Relaxed structures from a DFT study of these cases:
- off-center O on Si's site in MoSi2 (I4/mmm)
- interstitial O in MoSi2 (I4/mmm)
- off-center O on Mo's site in MoSi2 (I4/mmm)

They can include metastable forms and reference structures, such as a clean host or a free molecule. Learned potentials proposed many of the starting structures, and made any amorphous part.

A periodic cell (Mo75OSi150), relaxed in r2SCAN:
226
Lattice="-16.0086 0 0 0 16.0086 0 -8.0043 8.0043 -11.7282" pbc="T T T"
Mo -20.781 8.018 -11.7
Mo -17.603 8.008 -11.721
Mo -14.414 8.008 -11.721
Mo -11.237 8.018 -11.7
Mo -20.807 11.207 -11.727
Mo -11.21 11.207 -11.727
Mo -20.807 17.608 -11.727
Mo -11.21 17.608 -11.727
Mo -20.781 20.797 -11.7
Mo -17.603 20.807 -11.721
Mo -14.414 20.807 -11.721
Mo -11.237 20.797 -11.7
Si -22.41 9.604 -10.435
Si -19.195 9.615 -10.429
Si -16.009 9.611 -10.437
Si -12.823 9.615 -10.429
Si -9.608 9.604 -10.435
Si -22.414 12.805 -10.445
Si -19.211 12.81 -10.444
Si -16.009 12.811 -10.445
Si -12.806 12.81 -10.444
Si -9.603 12.805 -10.445
Si -22.414 16.01 -10.445
Si -19.211 16.006 -10.444
Si -16.009 16.005 -10.445
Si -12.806 16.006 -10.444
Si -9.603 16.01 -10.445
Si -22.41 19.211 -10.435
Si -19.195 19.2 -10.429
Si -16.009 19.205 -10.437
Si -12.823 19.2 -10.429
Si -9.608 19.211 -10.435
Si -22.407 22.412 -10.421
Si -19.187 22.412 -10.423
Si -16.009 22.412 -10.433
Si -12.83 22.412 -10.423
Si -9.61 22.412 -10.421
Si -20.801 8.007 -9.097
Si -17.604 8.008 -9.099
Si -14.413 8.008 -9.099
Si -11.216 8.007 -9.097
Si -8.004 8.004 -9.103
Si -20.813 11.205 -9.11
Si -17.608 11.216 -9.108
Si -14.409 11.216 -9.108
Si -11.204 11.205 -9.11
Si -8.004 11.202 -9.11
Si -20.818 14.408 -9.115
Si -17.617 14.408 -9.113
Si -14.401 14.408 -9.113
Si -11.2 14.408 -9.115
Si -8.004 14.408 -9.113
Si -20.813 17.611 -9.11
Si -17.608 17.599 -9.108
Si -14.409 17.599 -9.108
Si -11.204 17.611 -9.11
Si -8.004 17.613 -9.11
Si -20.801 20.809 -9.097
Si -17.604 20.807 -9.099
Si -14.413 20.807 -9.099
Si -11.216 20.809 -9.097
Si -8.004 20.812 -9.103
Mo -19.204 6.403 -7.811
Mo -16.009 6.403 -7.811
Mo -12.813 6.403 -7.811
Mo -9.608 6.403 -7.819
Mo -6.401 6.403 -7.819
Mo -19.207 9.609 -7.813
Mo -16.009 9.612 -7.813
Mo -12.81 9.609 -7.813
Mo -9.603 9.601 -7.821
Mo -6.405 9.601 -7.821
Mo -19.227 12.8 -7.835
Mo -16.009 12.808 -7.836
Mo -12.79 12.8 -7.835
Mo -9.599 12.803 -7.825
Mo -6.409 12.803 -7.825
Mo -19.227 16.016 -7.835
Mo -16.009 16.007 -7.836
Mo -12.79 16.016 -7.835
Mo -9.599 16.012 -7.825
Mo -6.409 16.012 -7.825
Mo -19.207 19.206 -7.813
Mo -16.009 19.203 -7.813
Mo -12.81 19.206 -7.813
Mo -9.603 19.214 -7.821
Mo -6.405 19.214 -7.821
Si -17.605 4.797 -6.525
Si -14.412 4.797 -6.525
Si -11.209 4.802 -6.529
Si -8.004 4.804 -6.53
Si -4.8 4.802 -6.529
Si -17.605 8.01 -6.525
Si -14.412 8.01 -6.525
Si -11.209 8.005 -6.529
Si -8.004 8.003 -6.53
Si -4.8 8.005 -6.529
Si -17.614 11.217 -6.536
Si -14.403 11.217 -6.536
Si -11.197 11.203 -6.536
Si -8.004 11.204 -6.533
Si -4.812 11.203 -6.536
Si -17.637 14.408 -6.542
Si -14.38 14.408 -6.542
Si -11.187 14.408 -6.546
Si -8.004 14.408 -6.535
Si -4.822 14.408 -6.546
Si -17.614 17.599 -6.536
Si -14.403 17.599 -6.536
Si -11.197 17.612 -6.536
Si -8.004 17.611 -6.533
Si -4.812 17.612 -6.536
Si -16.009 12.835 -5.255
Si -16.009 15.98 -5.255
Si -19.207 6.403 -5.195
Si -16.009 6.403 -5.193
Si -12.81 6.403 -5.195
Si -9.608 6.403 -5.197
Si -6.401 6.403 -5.197
Si -19.215 9.607 -5.196
Si -16.009 9.623 -5.194
Si -12.802 9.607 -5.196
Si -9.603 9.602 -5.199
Si -6.406 9.602 -5.199
Si -19.246 12.8 -5.227
Si -12.771 12.8 -5.227
Si -9.601 12.804 -5.199
Si -6.408 12.804 -5.199
Si -19.246 16.015 -5.227
Si -12.771 16.015 -5.227
Si -9.601 16.011 -5.199
Si -6.408 16.011 -5.199
Si -19.215 19.208 -5.196
Si -16.009 19.193 -5.194
Si -12.802 19.208 -5.196
Si -9.603 19.214 -5.199
Si -6.406 19.214 -5.199
Mo -17.812 14.408 -4.006
Mo -14.205 14.408 -4.006
Mo -17.608 4.794 -3.908
Mo -14.409 4.794 -3.908
Mo -11.207 4.803 -3.91
Mo -8.004 4.804 -3.912
Mo -4.802 4.803 -3.91
Mo -17.608 8.013 -3.908
Mo -14.409 8.013 -3.908
Mo -11.207 8.004 -3.91
Mo -8.004 8.002 -3.912
Mo -4.802 8.004 -3.91
Mo -17.604 11.236 -3.898
Mo -14.413 11.236 -3.898
Mo -11.2 11.2 -3.911
Mo -8.004 11.202 -3.911
Mo -4.809 11.2 -3.911
Mo -11.174 14.408 -3.898
Mo -8.004 14.408 -3.911
Mo -4.835 14.408 -3.898
Mo -17.604 17.579 -3.898
Mo -14.413 17.579 -3.898
Mo -11.2 17.616 -3.911
Mo -8.004 17.613 -3.911
Mo -4.809 17.616 -3.911
O -16.009 14.408 -3.04
Si -16.009 3.191 -2.621
Si -12.804 3.199 -2.626
Si -9.603 3.206 -2.622
Si -6.406 3.206 -2.622
Si -3.204 3.199 -2.626
Si -16.009 6.403 -2.622
Si -12.809 6.403 -2.623
Si -9.606 6.403 -2.623
Si -6.403 6.403 -2.623
Si -3.2 6.403 -2.623
Si -16.009 9.616 -2.621
Si -12.804 9.608 -2.626
Si -9.603 9.601 -2.622
Si -6.406 9.601 -2.622
Si -3.204 9.608 -2.626
Si -12.778 12.798 -2.612
Si -9.598 12.806 -2.62
Si -6.411 12.806 -2.62
Si -3.23 12.798 -2.612
Si -12.778 16.017 -2.612
Si -9.598 16.009 -2.62
Si -6.411 16.009 -2.62
Si -3.23 16.017 -2.612
Si -16.009 12.694 -2.53
Si -16.009 16.121 -2.53
Si -14.366 1.607 -1.27
Si -11.191 1.606 -1.285
Si -8.004 1.605 -1.287
Si -4.818 1.606 -1.285
Si -1.643 1.607 -1.27
Si -14.408 4.8 -1.29
Si -11.206 4.803 -1.29
Si -8.004 4.805 -1.291
Si -4.802 4.803 -1.29
Si -1.601 4.8 -1.29
Si -14.408 8.007 -1.29
Si -11.206 8.003 -1.29
Si -8.004 8.001 -1.291
Si -4.802 8.003 -1.29
Si -1.601 8.007 -1.29
Si -14.366 11.199 -1.27
Si -11.191 11.201 -1.285
Si -8.004 11.201 -1.287
Si -4.818 11.201 -1.285
Si -1.643 11.199 -1.27
Si -11.182 14.408 -1.279
Si -8.004 14.408 -1.285
Si -4.827 14.408 -1.279
Si -14.253 14.408 -1.197
Si -1.756 14.408 -1.197
Mo -16.009 3.192 -0.003
Mo -9.603 3.205 -0.002
Mo -6.405 3.205 -0.002
Mo -16.009 6.403 -0.006
Mo -12.81 6.403 -0.005
Mo -9.606 6.403 -0.006
Mo -6.402 6.403 -0.006
Mo -3.198 6.403 -0.005
Mo -16.009 9.615 -0.003
Mo -9.603 9.602 -0.002
Mo -6.405 9.602 -0.002
Mo -16.009 12.819 -0.021
Mo -16.009 15.997 -0.021

A periodic cell (Mo75OSi150), relaxed in r2SCAN:
226
Lattice="-16.0086 0 0 0 16.0086 0 -8.0043 8.0043 -11.7282" pbc="T T T"
Mo -11.2 8.014 -11.716
Mo -20.812 11.205 -11.72
Mo -11.22 11.221 -11.714
Mo -24.003 20.818 -11.716
Mo -20.796 20.797 -11.714
Mo -11.207 20.81 -11.723
Mo -7.955 8.054 -11.488
Si -16.009 16.009 -10.456
Si -22.41 9.607 -10.385
Si -19.211 9.602 -10.437
Si -16.007 9.603 -10.442
Si -12.808 9.609 -10.434
Si -9.587 9.61 -10.394
Si -22.415 12.806 -10.437
Si -19.21 12.807 -10.444
Si -16.009 12.802 -10.447
Si -12.814 12.816 -10.438
Si -9.607 12.811 -10.434
Si -22.414 16.01 -10.442
Si -19.215 16.008 -10.447
Si -12.804 16.011 -10.445
Si -9.605 16.012 -10.441
Si -22.408 19.21 -10.434
Si -19.201 19.203 -10.438
Si -16.006 19.213 -10.445
Si -12.803 19.214 -10.444
Si -9.607 19.217 -10.437
Si -22.408 22.43 -10.394
Si -19.206 22.41 -10.434
Si -16.005 22.412 -10.441
Si -12.8 22.41 -10.437
Si -9.596 22.421 -10.442
Si -20.805 8.004 -9.089
Si -17.606 8.003 -9.106
Si -14.404 8.004 -9.106
Si -11.204 8.007 -9.094
Si -20.812 11.205 -9.102
Si -17.611 11.2 -9.113
Si -14.405 11.201 -9.111
Si -11.204 11.207 -9.098
Si -8.005 11.212 -9.089
Si -20.817 14.406 -9.113
Si -17.614 14.403 -9.124
Si -14.406 14.405 -9.119
Si -11.204 14.409 -9.108
Si -8.006 14.411 -9.106
Si -20.816 17.612 -9.111
Si -17.612 17.611 -9.119
Si -14.404 17.613 -9.118
Si -11.202 17.614 -9.109
Si -8.005 17.614 -9.106
Si -20.81 20.813 -9.098
Si -17.608 20.813 -9.108
Si -14.404 20.815 -9.109
Si -11.199 20.818 -9.103
Si -8.002 20.813 -9.094
Si -8.002 8.006 -9.032
Mo -16.008 16.01 -7.852
Mo -19.206 6.402 -7.815
Mo -16.006 6.403 -7.819
Mo -12.805 6.403 -7.815
Mo -9.61 6.399 -7.8
Mo -6.391 6.391 -7.787
Mo -19.207 9.603 -7.817
Mo -16.007 9.602 -7.822
Mo -12.808 9.605 -7.815
Mo -9.618 9.618 -7.787
Mo -6.388 9.621 -7.783
Mo -19.219 12.799 -7.833
Mo -16.007 12.799 -7.839
Mo -12.805 12.806 -7.822
Mo -9.606 12.812 -7.815
Mo -6.406 12.81 -7.817
Mo -19.218 16.01 -7.839
Mo -12.806 16.011 -7.827
Mo -9.606 16.011 -7.819
Mo -6.407 16.01 -7.822
Mo -19.211 19.212 -7.822
Mo -16.006 19.211 -7.827
Mo -12.805 19.212 -7.821
Mo -9.605 19.212 -7.815
Mo -6.403 19.209 -7.815
Si -17.634 14.384 -6.574
Si -14.394 14.392 -6.556
Si -17.625 17.623 -6.556
Si -17.608 4.804 -6.534
Si -14.407 4.804 -6.533
Si -11.205 4.804 -6.527
Si -8.004 4.802 -6.52
Si -4.803 4.804 -6.524
Si -17.608 8.003 -6.53
Si -14.407 8.003 -6.53
Si -11.206 8.005 -6.52
Si -8.002 8.006 -6.511
Si -4.8 8.004 -6.519
Si -17.611 11.199 -6.541
Si -14.407 11.201 -6.537
Si -11.205 11.205 -6.524
Si -8.004 11.208 -6.519
Si -4.806 11.202 -6.527
Si -11.204 14.409 -6.534
Si -8.005 14.409 -6.53
Si -4.81 14.407 -6.541
Si -14.397 17.62 -6.548
Si -11.204 17.611 -6.533
Si -8.005 17.61 -6.53
Si -4.807 17.61 -6.537
Si -16.042 15.975 -5.369
Si -19.208 6.403 -5.194
Si -16.008 6.403 -5.197
Si -12.809 6.403 -5.194
Si -9.606 6.402 -5.191
Si -6.403 6.404 -5.188
Si -19.209 9.602 -5.197
Si -16.008 9.603 -5.2
Si -12.809 9.604 -5.194
Si -9.605 9.606 -5.188
Si -6.403 9.605 -5.188
Si -19.227 12.79 -5.229
Si -16.01 12.785 -5.225
Si -12.797 12.795 -5.21
Si -9.605 12.809 -5.194
Si -6.407 12.808 -5.197
Si -19.232 16.007 -5.225
Si -12.794 16.007 -5.209
Si -9.606 16.009 -5.197
Si -6.406 16.009 -5.2
Si -19.222 19.22 -5.21
Si -16.011 19.224 -5.209
Si -12.794 19.223 -5.205
Si -9.606 19.208 -5.194
Si -6.404 19.208 -5.194
Mo -17.663 14.354 -4.021
Mo -14.387 14.388 -3.95
Mo -17.629 17.63 -3.95
Mo -17.611 4.801 -3.91
Mo -14.408 4.798 -3.911
Mo -11.208 4.8 -3.906
Mo -8.006 4.8 -3.904
Mo -4.804 4.803 -3.907
Mo -17.608 8.002 -3.909
Mo -14.409 8.003 -3.909
Mo -11.209 8.003 -3.904
Mo -8.005 8.004 -3.9
Mo -4.8 8.004 -3.903
Mo -17.612 11.199 -3.917
Mo -14.408 11.208 -3.912
Mo -11.205 11.205 -3.907
Mo -8.005 11.209 -3.903
Mo -4.805 11.204 -3.91
Mo -11.208 14.407 -3.91
Mo -8.007 14.409 -3.909
Mo -4.81 14.405 -3.917
Mo -14.401 17.616 -3.913
Mo -11.211 17.609 -3.911
Mo -8.005 17.608 -3.909
Mo -4.8 17.609 -3.912
Si -15.984 16.033 -3.076
Si -16.015 3.187 -2.616
Si -12.805 3.203 -2.616
Si -9.606 3.199 -2.62
Si -6.405 3.2 -2.62
Si -3.221 3.22 -2.63
Si -16.01 6.402 -2.622
Si -12.809 6.403 -2.62
Si -9.606 6.402 -2.62
Si -6.404 6.403 -2.619
Si -3.201 6.406 -2.619
Si -16.01 9.607 -2.624
Si -12.808 9.604 -2.62
Si -9.605 9.605 -2.619
Si -6.403 9.605 -2.619
Si -3.199 9.606 -2.622
Si -16.021 12.829 -2.633
Si -12.788 12.788 -2.63
Si -9.602 12.807 -2.619
Si -6.403 12.809 -2.622
Si -3.218 12.791 -2.647
Si -12.821 16.002 -2.616
Si -9.607 16.008 -2.622
Si -6.402 16.007 -2.624
Si -3.179 15.996 -2.633
O -16.448 15.569 -1.621
Si -1.659 14.35 -1.352
Si -11.207 1.597 -1.288
Si -8.003 1.598 -1.288
Si -4.799 1.598 -1.288
Si -1.696 1.694 -1.261
Si -14.412 4.802 -1.288
Si -11.208 4.8 -1.286
Si -8.006 4.8 -1.289
Si -4.805 4.806 -1.285
Si -1.601 4.808 -1.286
Si -14.41 8.006 -1.288
Si -11.209 8.003 -1.289
Si -8.004 8.004 -1.29
Si -4.801 8.006 -1.288
Si -1.599 8.007 -1.288
Si -14.41 11.209 -1.288
Si -11.203 11.203 -1.285
Si -8.002 11.208 -1.288
Si -4.804 11.205 -1.288
Si -1.597 11.208 -1.289
Si -14.315 14.313 -1.261
Si -11.2 14.407 -1.286
Si -8.002 14.41 -1.288
Si -4.801 14.411 -1.289
Si -14.379 1.629 -1.244
Mo -6.396 0 0
Mo -9.608 3.198 -0.002
Mo -6.404 3.2 -0.001
Mo -0.011 3.213 -0.002
Mo -12.811 6.401 -0.002
Mo -9.607 6.401 -0.005
Mo -6.403 6.404 -0.003
Mo -3.202 6.407 0.001
Mo -0.002 6.406 -0.002
Mo -12.808 9.605 -0.001
Mo -9.605 9.605 -0.003
Mo -6.401 9.607 -0.002
Mo -3.199 9.608 -0.001
Mo 0 9.613 0
Mo -9.602 12.807 0.001
Mo -6.401 12.809 -0.001
Mo -12.796 15.997 -0.002
Mo -9.603 16.007 -0.002

A periodic cell (Mo74OSi150), relaxed in r2SCAN:
225
Lattice="-16.0086 0 0 0 16.0086 0 -8.0043 8.0043 -11.7282" pbc="T T T"
Mo -20.759 8.004 -11.705
Mo -17.605 8.004 -11.724
Mo -20.801 11.212 -11.718
Mo -14.411 11.207 -11.727
Mo -11.224 11.223 -11.723
Mo -8.01 11.208 -11.724
Mo -20.801 20.805 -11.718
Mo -14.411 20.81 -11.727
Mo -11.224 20.794 -11.723
Mo -8.01 20.81 -11.724
Si -9.53 9.531 -10.492
Si -22.44 9.563 -10.464
Si -22.44 22.454 -10.464
Si -9.53 22.486 -10.492
Si -19.203 9.616 -10.43
Si -16.006 9.605 -10.439
Si -12.804 9.614 -10.433
Si -22.402 12.8 -10.436
Si -19.218 12.798 -10.444
Si -16.01 12.806 -10.442
Si -12.814 12.815 -10.437
Si -9.613 12.805 -10.433
Si -22.412 16.009 -10.44
Si -19.213 16.009 -10.443
Si -16.011 16.009 -10.448
Si -12.805 16.009 -10.443
Si -9.603 16.009 -10.441
Si -22.402 19.217 -10.436
Si -19.218 19.219 -10.444
Si -16.01 19.211 -10.442
Si -12.814 19.202 -10.437
Si -9.613 19.212 -10.433
Si -19.203 22.401 -10.43
Si -16.006 22.412 -10.439
Si -12.804 22.403 -10.433
Si -20.795 8.004 -9.107
Si -17.609 8.004 -9.103
Si -14.404 8.004 -9.104
Si -11.206 8.004 -9.112
Si -8.003 8.004 -9.104
Si -20.822 11.191 -9.112
Si -17.608 11.207 -9.106
Si -14.406 11.206 -9.106
Si -11.186 11.187 -9.115
Si -8.007 11.207 -9.112
Si -20.811 14.406 -9.107
Si -17.612 14.405 -9.112
Si -14.408 14.408 -9.111
Si -11.204 14.407 -9.107
Si -8.003 14.404 -9.106
Si -20.811 17.611 -9.107
Si -17.612 17.612 -9.112
Si -14.408 17.609 -9.111
Si -11.204 17.61 -9.107
Si -8.003 17.613 -9.106
Si -20.822 20.827 -9.112
Si -17.608 20.81 -9.106
Si -14.406 20.811 -9.106
Si -11.186 20.83 -9.115
Si -8.007 20.81 -9.112
Mo -19.205 6.401 -7.809
Mo -16.005 6.403 -7.816
Mo -12.805 6.403 -7.815
Mo -9.601 6.408 -7.824
Mo -6.405 6.409 -7.825
Mo -19.205 9.608 -7.809
Mo -16.005 9.606 -7.816
Mo -12.805 9.606 -7.815
Mo -9.601 9.601 -7.824
Mo -6.405 9.6 -7.825
Mo -19.21 12.807 -7.819
Mo -16.009 12.808 -7.821
Mo -12.804 12.805 -7.821
Mo -9.605 12.807 -7.815
Mo -6.402 12.806 -7.815
Mo -19.209 16.009 -7.818
Mo -16.011 16.009 -7.83
Mo -12.805 16.009 -7.825
Mo -9.604 16.009 -7.819
Mo -6.403 16.009 -7.818
Mo -19.21 19.21 -7.819
Mo -16.009 19.209 -7.821
Mo -12.804 19.212 -7.821
Mo -9.605 19.211 -7.815
Mo -6.402 19.211 -7.815
Si -17.608 4.803 -6.529
Si -14.405 4.803 -6.531
Si -11.203 4.805 -6.533
Si -8.005 4.8 -6.531
Si -4.804 4.805 -6.533
Si -17.606 8.004 -6.527
Si -14.406 8.004 -6.528
Si -11.209 8.004 -6.529
Si -8.005 8.004 -6.537
Si -4.796 8.004 -6.529
Si -17.608 11.206 -6.529
Si -14.405 11.206 -6.531
Si -11.203 11.204 -6.533
Si -8.005 11.208 -6.531
Si -4.804 11.203 -6.533
Si -17.616 14.4 -6.539
Si -14.396 14.399 -6.543
Si -11.203 14.407 -6.532
Si -8.004 14.407 -6.53
Si -4.804 14.406 -6.532
Si -17.616 17.617 -6.539
Si -14.396 17.618 -6.543
Si -11.203 17.61 -6.532
Si -8.004 17.61 -6.53
Si -4.804 17.611 -6.532
Si -15.994 16.009 -5.286
Si -19.206 6.401 -5.194
Si -16.006 6.401 -5.193
Si -12.806 6.4 -5.194
Si -9.607 6.403 -5.198
Si -6.404 6.404 -5.199
Si -19.206 9.608 -5.194
Si -16.006 9.607 -5.193
Si -12.806 9.608 -5.194
Si -9.607 9.606 -5.198
Si -6.404 9.604 -5.199
Si -19.217 12.799 -5.199
Si -16.005 12.802 -5.198
Si -12.8 12.803 -5.198
Si -9.608 12.807 -5.195
Si -6.403 12.807 -5.197
Si -19.218 16.009 -5.198
Si -12.798 16.009 -5.202
Si -9.606 16.009 -5.195
Si -6.404 16.009 -5.197
Si -19.217 19.218 -5.199
Si -16.005 19.215 -5.198
Si -12.8 19.214 -5.198
Si -9.608 19.21 -5.195
Si -6.403 19.211 -5.197
Mo -17.609 4.797 -3.908
Mo -14.407 4.797 -3.907
Mo -11.207 4.8 -3.905
Mo -8.005 4.804 -3.911
Mo -4.804 4.804 -3.908
Mo -17.606 8.004 -3.906
Mo -14.407 8.004 -3.907
Mo -11.206 8.004 -3.91
Mo -8.005 8.004 -3.915
Mo -4.803 8.004 -3.91
Mo -17.609 11.212 -3.908
Mo -14.407 11.212 -3.907
Mo -11.207 11.208 -3.905
Mo -8.005 11.205 -3.911
Mo -4.804 11.204 -3.908
Mo -17.61 14.411 -3.902
Mo -14.399 14.402 -3.934
Mo -11.207 14.409 -3.909
Mo -8.003 14.408 -3.908
Mo -4.8 14.406 -3.909
Mo -17.61 17.606 -3.902
Mo -14.399 17.615 -3.934
Mo -11.207 17.608 -3.909
Mo -8.003 17.609 -3.908
Mo -4.8 17.611 -3.909
Si -16.024 16.009 -2.873
Si -15.985 3.168 -2.598
Si -12.816 3.185 -2.61
Si -9.606 3.2 -2.62
Si -6.408 3.204 -2.621
Si -3.213 3.216 -2.623
Si -16.004 6.397 -2.62
Si -12.808 6.401 -2.619
Si -9.607 6.402 -2.622
Si -6.405 6.405 -2.622
Si -3.201 6.406 -2.62
Si -16.004 9.611 -2.62
Si -12.808 9.608 -2.619
Si -9.607 9.606 -2.622
Si -6.405 9.604 -2.622
Si -3.201 9.602 -2.62
Si -15.985 12.841 -2.598
Si -12.816 12.824 -2.61
Si -9.606 12.808 -2.62
Si -6.408 12.804 -2.621
Si -3.213 12.793 -2.623
Si -12.823 16.009 -2.599
Si -9.607 16.009 -2.62
Si -6.401 16.009 -2.622
Si -3.19 16.009 -2.607
Si -11.208 1.605 -1.286
Si -8.004 1.6 -1.286
Si -4.808 1.611 -1.29
Si -1.691 1.684 -1.259
Si -14.399 4.788 -1.286
Si -11.208 4.799 -1.284
Si -8.006 4.803 -1.287
Si -4.805 4.805 -1.284
Si -1.605 4.803 -1.291
Si -14.408 8.004 -1.285
Si -11.209 8.004 -1.287
Si -8.008 8.004 -1.29
Si -4.803 8.004 -1.287
Si -1.597 8.004 -1.286
Si -14.399 11.22 -1.286
Si -11.208 11.209 -1.284
Si -8.006 11.206 -1.287
Si -4.805 11.204 -1.284
Si -1.605 11.205 -1.291
Si -1.691 14.325 -1.259
Si -11.208 14.403 -1.286
Si -8.004 14.409 -1.286
Si -4.808 14.398 -1.29
Si -14.474 1.5 -1.226
Si -14.474 14.508 -1.226
O -15.654 16.009 -1.225
Mo -6.385 0 0
Mo -3.198 0 -0.002
Mo -9.6 3.201 0.001
Mo -12.809 6.406 0
Mo -9.606 6.403 -0.001
Mo -6.405 6.405 -0.002
Mo -3.201 6.406 0.001
Mo 0 6.391 0.001
Mo -12.809 9.603 0
Mo -9.606 9.605 -0.001
Mo -6.405 9.604 -0.002
Mo -3.201 9.603 0.001
Mo 0 9.618 0.001
Mo -9.6 12.807 0.001
